Relaxed structures: In0.1875Al0.8125As/In0.4375Al0.5Ga0.0625P on AlAs(001)

Each layer is strained to the substrate's lattice, and an alloy is one quasirandom cell.

Bulk In0.4375Al0.5Ga0.0625P, strained in its (001) plane (8 Al, 1 Ga, 7 In and 16 P atoms), relaxed in r2SCAN+rVV10:
32
Lattice="8.0115 0 0 0 8.0115 0 0 0 11.2229" pbc="T T T"
Al 4.037 4.032 0.749
Al 7.98 4.036 0.748
Al 4.041 7.976 0.767
In 7.979 7.973 0.756
P 2.003 4.12 1.993
P 6.008 4.007 2.106
P 2.101 7.904 2.132
P 5.913 0 2.244
In 2.018 2.055 3.48
Al 5.994 2.052 3.488
Al 2.018 5.96 3.474
Al 5.993 5.961 3.481
P 4.005 5.894 4.794
P 8.009 5.915 4.771
P 4.117 2.108 4.907
P 7.904 2.099 4.882
Ga 7.974 4.042 6.247
Al 4.031 4.037 6.256
In 4.042 7.974 6.258
In 7.975 7.979 6.259
P 2.007 4.01 7.514
P 5.992 4.121 7.627
P 2.003 0.004 7.717
P 6.008 7.909 7.832
In 2.025 2.064 9.145
In 5.989 2.061 9.145
In 2.025 5.954 9.145
Al 5.994 5.96 9.144
P 7.905 5.892 10.523
P 0.002 2.109 10.639
P 4.12 5.994 10.614
P 4.007 2.006 10.729

A superlattice of the two layers (34 Al, 24 As, 1 Ga, 13 In and 24 P atoms), relaxed in r2SCAN:
96
Lattice="8.0115 0 0 0 8.0115 0 0 0 34.2884" pbc="T T T"
Al 4.022 4.018 0.714
Al 7.995 4.022 0.709
Al 4.022 7.994 0.686
In 7.997 7.991 0.727
As 2.016 4.006 2.13
As 5.996 4.024 2.165
As 2.124 8.01 2.21
As 5.886 7.995 2.245
Al 2.055 2.02 3.591
Al 5.958 2.02 3.6
Al 2.056 5.99 3.594
Al 5.959 5.991 3.632
As 0.003 2.002 4.907
As 0.011 6.009 4.919
As 4.004 2.013 5.112
As 3.997 5.998 5.124
In 0.004 0.002 6.557
Al 4.004 0.002 6.561
In 0.004 4.002 6.558
Al 4.004 4.003 6.555
As 2.102 0.001 8.103
As 5.912 0 8.099
As 2.115 4.004 8.086
As 5.9 4.005 8.081
Al 2.051 2.013 9.504
Al 5.963 2.013 9.503
Al 2.051 5.998 9.506
Al 5.963 5.998 9.505
As 0.002 2.098 10.846
As 0.002 5.914 10.851
As 4.005 1.994 10.991
As 4.007 6.018 10.996
In 0.005 0.003 12.394
Al 4.005 0.003 12.433
Al 0.004 4.003 12.383
Al 4.005 4.002 12.398
As 2.013 4.003 13.83
As 6.002 3.997 13.818
As 2.095 0.003 13.947
As 5.921 0.01 13.935
Al 2.036 2.033 15.315
Al 5.978 2.034 15.312
Al 2.038 5.979 15.305
Al 5.979 5.98 15.274
As 7.998 5.917 16.638
As 0 2.094 16.675
As 4.008 2.007 16.796
As 4.027 6.004 16.761
Al 4.02 4.021 18.196
Al 7.995 4.023 18.168
Al 4.024 7.995 18.227
In 7.992 7.995 18.198
P 6.014 4.006 19.535
P 1.994 4.099 19.458
P 2.096 7.921 19.609
P 5.916 0.005 19.686
Al 5.995 2.055 20.946
Al 2.014 5.958 20.933
Al 5.994 5.962 20.931
In 2.014 2.056 20.977
P 8.005 5.916 22.239
P 4.007 5.892 22.258
P 4.126 2.11 22.386
P 7.892 2.1 22.364
Al 4.032 4.04 23.738
Ga 7.969 4.046 23.73
In 4.043 7.97 23.743
In 7.971 7.977 23.747
P 2.006 4.013 25.003
P 5.989 4.124 25.122
P 2.002 0.005 25.212
P 6.007 7.908 25.332
In 2.021 2.07 26.651
In 5.99 2.066 26.652
In 2.021 5.953 26.651
Al 5.994 5.958 26.65
P 7.902 5.881 28.043
P 4.12 5.99 28.122
P 4.007 2.01 28.242
P 0 2.119 28.164
Al 4.037 4.035 29.497
Al 7.975 4.039 29.523
Al 4.042 7.973 29.501
In 7.974 7.97 29.494
P 2.016 4.128 30.763
P 5.988 4.009 30.889
P 2.101 7.892 30.863
P 5.909 8.007 30.988
In 2.034 2.035 32.216
Al 2.034 5.975 32.25
Al 5.977 2.033 32.261
Al 5.98 5.977 32.264
P 0.004 5.91 33.537
P 7.921 2.098 33.613
P 4.005 5.988 33.635
P 4.098 2.015 33.71
